Relaxed surfaces of PdS2 (Pbca)

Miller indices refer to the conventional cell with roughly a = 5.5 Å, b = 5.5 Å, c = 7.5 Å. A slab's termination, or an adsorbate's site, needn't be the most stable one. Unless it was free, the lattice is the bulk crystal's, which may come from another functional.

A (001) slab (8 Pd and 16 S atoms), relaxed in r2SCAN+rVV10:
24
Lattice="5.4792 0 0 0 5.5619 0 0 0 26.7863" pbc="T T F"
S 0.576 2.169 7.145
S 2.163 4.95 7.145
Pd 0.014 0.011 7.809
Pd 2.726 2.792 7.809
S 3.315 0.62 8.386
S 4.904 3.401 8.386
S 0.575 0.607 10.889
S 2.165 3.388 10.889
Pd 5.477 2.775 11.504
Pd 2.741 5.556 11.504
S 3.315 2.16 12.129
S 4.904 4.941 12.129
S 0.575 2.16 14.657
S 2.164 4.941 14.657
Pd 2.738 2.775 15.282
Pd 0.002 5.556 15.282
S 3.315 0.607 15.897
S 4.904 3.388 15.897
S 0.575 0.62 18.401
S 2.165 3.401 18.401
Pd 2.754 0.011 18.978
Pd 5.465 2.792 18.978
S 3.316 2.169 19.642
S 4.903 4.95 19.642
